Relaxed structures: MgS0.125Te0.875/Hg0.4375Cd0.5625Te on Hg0.3125Mg0.6875Te(001)

Each layer is strained to the substrate's lattice, and an alloy is one quasirandom cell.

Bulk MgS0.125Te0.875, strained in its (001) plane (16 Mg, 2 S and 14 Te atoms), relaxed in r2SCAN+rVV10:
32
Lattice="9.1627 0 0 0 9.1627 0 0 0 12.279" pbc="T T T"
Mg 0.006 4.578 0.828
Mg 4.57 4.585 0.784
Mg 4.404 0.001 0.94
Mg 0.193 0.032 0.993
Te 6.848 0.036 2.328
S 2.331 0.043 2.367
Te 2.315 4.548 2.393
Te 6.844 4.527 2.37
Mg 2.322 7.057 3.675
Mg 2.465 2.117 3.838
Mg 6.87 6.875 3.836
Mg 6.686 2.259 3.998
Te 0.033 2.262 5.282
S 4.54 2.251 5.308
Te 0.055 6.901 5.304
Te 4.546 6.895 5.343
Mg 4.582 0.175 6.732
Mg 4.55 4.39 6.684
Mg 0.003 4.573 6.842
Mg 9.161 0.009 6.897
Te 2.335 0.028 8.382
Te 6.828 0.023 8.395
Te 2.323 4.557 8.37
Te 6.82 4.554 8.374
Mg 2.296 6.873 9.928
Mg 2.289 2.294 9.976
Mg 6.873 2.281 10.022
Mg 6.864 6.877 9.981
Te 0.026 2.257 11.581
Te 4.555 2.251 11.571
Te 0.027 6.926 11.58
Te 4.553 6.916 11.559

A superlattice of the two layers (14 Cd, 10 Hg, 24 Mg, 4 S and 44 Te atoms), relaxed in r2SCAN:
96
Lattice="9.1627 0 0 0 9.1627 0 0 0 38.2491" pbc="T T T"
Mg 4.566 4.582 0.726
Mg 0.025 4.547 0.814
Mg 4.382 0.008 0.901
Mg 0.214 0.054 0.991
Te 6.837 0.053 2.286
Te 6.837 4.532 2.329
S 2.341 0.048 2.358
Te 2.336 4.541 2.371
Mg 2.324 7.06 3.662
Mg 2.483 2.114 3.826
Mg 6.852 6.893 3.796
Mg 6.674 2.266 3.963
Te 0.031 2.262 5.247
S 4.546 2.253 5.297
Te 0.042 6.9 5.272
Te 4.547 6.9 5.331
Mg 4.582 0.187 6.724
Mg 4.554 4.385 6.669
Mg 0.012 4.566 6.816
Mg 9.161 0.015 6.866
Te 2.329 0.025 8.373
Te 6.833 0.024 8.379
Te 2.326 4.558 8.357
Te 6.83 4.555 8.361
Mg 2.304 6.869 9.935
Mg 2.287 2.297 9.97
Mg 6.875 2.278 10.01
Mg 6.859 6.885 9.974
Te 0.025 2.256 11.582
Te 4.555 2.254 11.571
Te 0.027 6.916 11.585
Te 4.556 6.909 11.567
Mg 0.016 4.568 13.127
Mg 4.563 4.583 13.083
Mg 4.398 0.001 13.22
Mg 0.199 0.033 13.275
S 2.331 0.038 14.646
Te 6.848 0.041 14.617
Te 2.314 4.547 14.702
Te 6.846 4.533 14.671
Mg 2.312 7.072 15.97
Mg 2.49 2.097 16.132
Mg 6.856 6.889 16.136
Mg 6.646 2.259 16.295
Te 0.028 2.244 17.533
S 4.524 2.242 17.584
Te 0.049 6.907 17.598
Te 4.531 6.904 17.636
Cd 4.528 4.416 19.068
Cd 4.57 0.15 19.156
Hg 0.051 4.54 19.177
Hg 9.158 0.03 19.274
Te 2.329 4.545 20.849
Te 6.833 4.544 20.757
Te 2.323 0.026 20.877
Te 6.825 0.03 20.863
Cd 6.833 6.835 22.439
Cd 6.872 2.322 22.511
Cd 2.323 6.862 22.483
Hg 2.292 2.29 22.569
Te 9.149 6.857 24.099
Te 4.603 2.296 24.208
Te 9.146 2.304 24.192
Te 4.59 6.86 24.173
Cd 0 4.612 25.832
Cd 4.586 9.15 25.84
Hg 9.159 9.134 25.815
Cd 4.585 4.588 25.859
Te 2.285 4.587 27.5
Te 6.881 4.593 27.504
Te 2.288 9.156 27.5
Te 6.874 9.151 27.505
Hg 2.288 2.292 29.176
Hg 6.872 2.289 29.167
Hg 2.291 6.87 29.186
Cd 6.87 6.871 29.177
Te 9.156 2.302 30.842
Te 9.154 6.862 30.84
Te 4.587 2.302 30.854
Te 4.593 6.864 30.851
Hg 0 0.001 32.489
Cd 4.618 4.588 32.536
Hg 9.132 4.582 32.53
Cd 4.588 9.161 32.499
Te 2.291 9.151 34.146
Te 2.292 4.601 34.158
Te 6.876 9.152 34.17
Te 6.876 4.594 34.26
Hg 2.291 2.297 35.787
Cd 2.258 6.877 35.831
Cd 6.89 2.245 35.864
Cd 6.909 6.921 35.909
Te 0.036 2.247 37.51
Te 4.562 2.245 37.482
Te 4.548 6.924 37.494
Te 0.041 6.926 37.595
